Relaxed structures: Zr2AlSi2

The outermost plane of Al on both faces of a (100) film of Zr2AlSi2 was replaced by Ga, In or Sn. The film has 20 atoms in its cell. They relaxed, at the in-plane lattice that an earlier step gave it.

A (100) film of Zr2AlSi2, about 8 Å thick (on the ordered crystal's own axes), relaxed in PBEsol (VASP):
20
Lattice="5.5864 0 0 0 7.8464 0 0 0 18.7776" pbc="T T F"
Al 0 0 6.285
Si 1.198 3.923 6.485
Si 4.388 3.923 6.485
Zr 2.793 1.689 6.601
Zr 2.793 6.157 6.601
Si 1.572 0 8.347
Si 4.015 0 8.347
Zr 0 2.311 8.448
Al 2.793 3.923 8.431
Zr 0 5.535 8.448
Al 0 0 10.347
Zr 2.793 1.612 10.329
Zr 2.793 6.234 10.329
Si 1.221 3.923 10.43
Si 4.365 3.923 10.43
Zr 0 2.234 12.177
Zr 0 5.612 12.177
Si 1.595 0 12.293
Si 3.991 0 12.293
Al 2.793 3.923 12.492

A (100) film of Zr2AlSi2, about 8 Å thick (on the ordered crystal's own axes), relaxed in PBEsol+D3(BJ)-ATM (our DFT code):
20
Lattice="5.5864 0 0 0 7.8464 0 0 0 18.7776" pbc="T T F"
Al 0 0 6.314
Si 1.197 3.923 6.513
Si 4.389 3.923 6.513
Zr 2.793 1.695 6.629
Zr 2.793 6.152 6.629
Si 1.574 0 8.358
Si 4.013 0 8.358
Al 2.793 3.923 8.443
Zr 0 2.309 8.46
Zr 0 5.538 8.46
Al 0 0 10.334
Zr 2.793 1.615 10.318
Zr 2.793 6.232 10.318
Si 1.219 3.923 10.42
Si 4.367 3.923 10.42
Zr 0 2.229 12.149
Zr 0 5.618 12.149
Si 1.596 0 12.265
Si 3.99 0 12.265
Al 2.793 3.923 12.463

A (100) film of Zr2AlSi2, about 8 Å thick (on the ordered crystal's own axes), relaxed in r2SCAN (our DFT code):
20
Lattice="5.5864 0 0 0 7.8464 0 0 0 18.7776" pbc="T T F"
Al 0 0 6.281
Si 1.193 3.923 6.462
Si 4.394 3.923 6.462
Zr 2.793 1.686 6.567
Zr 2.793 6.16 6.567
Si 1.573 0 8.341
Si 4.014 0 8.341
Zr 0 2.311 8.442
Al 2.793 3.923 8.419
Zr 0 5.535 8.442
Zr 2.793 1.612 10.336
Zr 2.793 6.234 10.336
Al 0 0 10.359
Si 1.22 3.923 10.437
Si 4.366 3.923 10.437
Zr 0 2.237 12.21
Zr 0 5.61 12.21
Si 1.6 0 12.316
Si 3.986 0 12.316
Al 2.793 3.923 12.497

A (100) film of Zr2AlSi2, about 8 Å thick (on the ordered crystal's own axes), with Ga for the outermost Al, relaxed in PBEsol (VASP):
20
Lattice="5.5864 0 0 0 7.8464 0 0 0 19.2031" pbc="T T F"
Ga 0 0 6.467
Si 1.197 3.923 6.704
Si 4.389 3.923 6.704
Zr 2.793 1.698 6.82
Zr 2.793 6.148 6.82
Si 1.571 0 8.554
Si 4.016 0 8.554
Zr 0 2.313 8.666
Al 2.793 3.923 8.651
Zr 0 5.534 8.666
Zr 2.793 1.611 10.537
Zr 2.793 6.236 10.537
Al 0 0 10.552
Si 1.223 3.923 10.649
Si 4.364 3.923 10.649
Zr 0 2.225 12.383
Zr 0 5.621 12.383
Si 1.596 0 12.499
Si 3.991 0 12.499
Ga 2.793 3.923 12.736

A (100) film of Zr2AlSi2, about 8 Å thick (on the ordered crystal's own axes), with Ga for the outermost Al, relaxed in PBEsol+D3(BJ)-ATM (our DFT code):
20
Lattice="5.5864 0 0 0 7.8464 0 0 0 19.2031" pbc="T T F"
Ga 0 0 6.5
Si 1.197 3.923 6.733
Si 4.39 3.923 6.733
Zr 2.793 1.704 6.848
Zr 2.793 6.143 6.848
Si 1.573 0 8.565
Si 4.013 0 8.565
Zr 0 2.31 8.676
Al 2.793 3.923 8.663
Zr 0 5.537 8.676
Al 0 0 10.54
Zr 2.793 1.614 10.527
Zr 2.793 6.233 10.527
Si 1.22 3.923 10.638
Si 4.366 3.923 10.638
Zr 0 2.219 12.355
Zr 0 5.627 12.355
Si 1.597 0 12.47
Si 3.99 0 12.47
Ga 2.793 3.923 12.703

A (100) film of Zr2AlSi2, about 8 Å thick (on the ordered crystal's own axes), with Ga for the outermost Al, relaxed in r2SCAN (our DFT code):
20
Lattice="5.5864 0 0 0 7.8464 0 0 0 19.2031" pbc="T T F"
Ga 0 0 6.462
Si 1.192 3.923 6.682
Si 4.395 3.923 6.682
Zr 2.793 1.696 6.788
Zr 2.793 6.15 6.788
Si 1.571 0 8.548
Si 4.015 0 8.548
Al 2.793 3.923 8.639
Zr 0 2.313 8.661
Zr 0 5.533 8.661
Zr 2.793 1.61 10.542
Zr 2.793 6.236 10.542
Al 0 0 10.564
Si 1.222 3.923 10.656
Si 4.365 3.923 10.656
Zr 0 2.227 12.415
Zr 0 5.619 12.415
Si 1.601 0 12.521
Si 3.985 0 12.521
Ga 2.793 3.923 12.741

A (100) film of Zr2AlSi2, about 8 Å thick (on the ordered crystal's own axes), with In for the outermost Al, relaxed in PBEsol (VASP):
20
Lattice="5.5864 0 0 0 7.8464 0 0 0 19.2031" pbc="T T F"
In 0 0 6.176
Si 1.2 3.923 6.707
Si 4.386 3.923 6.707
Zr 2.793 1.7 6.809
Zr 2.793 6.146 6.809
Si 1.573 0 8.545
Si 4.014 0 8.545
Zr 0 2.317 8.665
Al 2.793 3.923 8.659
Zr 0 5.529 8.665
Al 0 0 10.544
Zr 2.793 1.606 10.538
Zr 2.793 6.24 10.538
Si 1.221 3.923 10.658
Si 4.366 3.923 10.658
Zr 0 2.223 12.395
Zr 0 5.624 12.395
Si 1.593 0 12.496
Si 3.993 0 12.496
In 2.793 3.923 13.027

A (100) film of Zr2AlSi2, about 8 Å thick (on the ordered crystal's own axes), with In for the outermost Al, relaxed in PBEsol+D3(BJ)-ATM (our DFT code):
20
Lattice="5.5864 0 0 0 7.8464 0 0 0 19.2031" pbc="T T F"
In 0 0 6.225
Si 1.198 3.923 6.737
Si 4.389 3.923 6.737
Zr 2.793 1.709 6.838
Zr 2.793 6.138 6.838
Si 1.577 0 8.558
Si 4.01 0 8.558
Zr 0 2.313 8.677
Al 2.793 3.923 8.672
Zr 0 5.533 8.677
Al 0 0 10.531
Zr 2.793 1.61 10.526
Zr 2.793 6.237 10.526
Si 1.216 3.923 10.645
Si 4.37 3.923 10.645
Zr 0 2.214 12.366
Zr 0 5.632 12.366
Si 1.595 0 12.466
Si 3.991 0 12.466
In 2.793 3.923 12.979

A (100) film of Zr2AlSi2, about 8 Å thick (on the ordered crystal's own axes), with In for the outermost Al, relaxed in r2SCAN (our DFT code):
20
Lattice="5.5864 0 0 0 7.8464 0 0 0 19.2031" pbc="T T F"
In 0 0 6.138
Si 1.194 3.923 6.685
Si 4.393 3.923 6.685
Zr 2.793 1.7 6.777
Zr 2.793 6.147 6.777
Si 1.573 0 8.537
Si 4.013 0 8.537
Al 2.793 3.923 8.649
Zr 0 2.318 8.66
Zr 0 5.529 8.66
Zr 2.793 1.605 10.544
Zr 2.793 6.241 10.544
Al 0 0 10.554
Si 1.22 3.923 10.667
Si 4.366 3.923 10.667
Zr 0 2.223 12.426
Zr 0 5.623 12.426
Si 1.599 0 12.518
Si 3.987 0 12.518
In 2.793 3.923 13.065

A (100) film of Zr2AlSi2, about 8 Å thick (on the ordered crystal's own axes), with Sn for the outermost Al, relaxed in PBEsol (VASP):
20
Lattice="5.5864 0 0 0 7.8464 0 0 0 19.2031" pbc="T T F"
Sn 0 0 6.246
Si 1.194 3.923 6.681
Si 4.392 3.923 6.681
Zr 2.793 1.673 6.817
Zr 2.793 6.173 6.817
Si 1.583 0 8.592
Si 4.004 0 8.592
Al 2.793 3.923 8.632
Zr 0 2.298 8.651
Zr 0 5.548 8.651
Al 0 0 10.571
Zr 2.793 1.625 10.552
Si 1.21 3.923 10.612
Si 4.376 3.923 10.612
Zr 2.793 6.221 10.552
Zr 0 2.25 12.386
Zr 0 5.596 12.386
Si 1.599 0 12.522
Si 3.988 0 12.522
Sn 2.793 3.923 12.957

A (100) film of Zr2AlSi2, about 8 Å thick (on the ordered crystal's own axes), with Sn for the outermost Al, relaxed in PBEsol+D3(BJ)-ATM (our DFT code):
20
Lattice="5.5864 0 0 0 7.8464 0 0 0 19.2031" pbc="T T F"
Sn 0 0 6.285
Si 1.194 3.923 6.71
Si 4.393 3.923 6.71
Zr 2.793 1.68 6.844
Zr 2.793 6.167 6.844
Si 1.585 0 8.603
Si 4.001 0 8.603
Al 2.793 3.923 8.644
Zr 0 2.296 8.663
Zr 0 5.55 8.663
Zr 2.793 1.627 10.54
Zr 2.793 6.219 10.54
Al 0 0 10.559
Si 1.208 3.923 10.6
Si 4.379 3.923 10.6
Zr 0 2.244 12.359
Zr 0 5.603 12.359
Si 1.6 0 12.493
Si 3.987 0 12.493
Sn 2.793 3.923 12.918

A (100) film of Zr2AlSi2, about 8 Å thick (on the ordered crystal's own axes), with Sn for the outermost Al, relaxed in r2SCAN (our DFT code):
20
Lattice="5.5864 0 0 0 7.8464 0 0 0 19.2031" pbc="T T F"
Sn 0 0 6.217
Si 1.188 3.923 6.656
Si 4.398 3.923 6.656
Zr 2.793 1.67 6.787
Zr 2.793 6.177 6.787
Si 1.585 0 8.587
Si 4.002 0 8.587
Zr 0 2.298 8.642
Al 2.793 3.923 8.619
Zr 0 5.549 8.642
Al 0 0 10.584
Zr 2.793 1.626 10.561
Si 1.208 3.923 10.617
Si 4.378 3.923 10.617
Zr 2.793 6.221 10.561
Zr 0 2.253 12.416
Zr 0 5.593 12.416
Si 1.605 0 12.547
Si 3.982 0 12.547
Sn 2.793 3.923 12.986
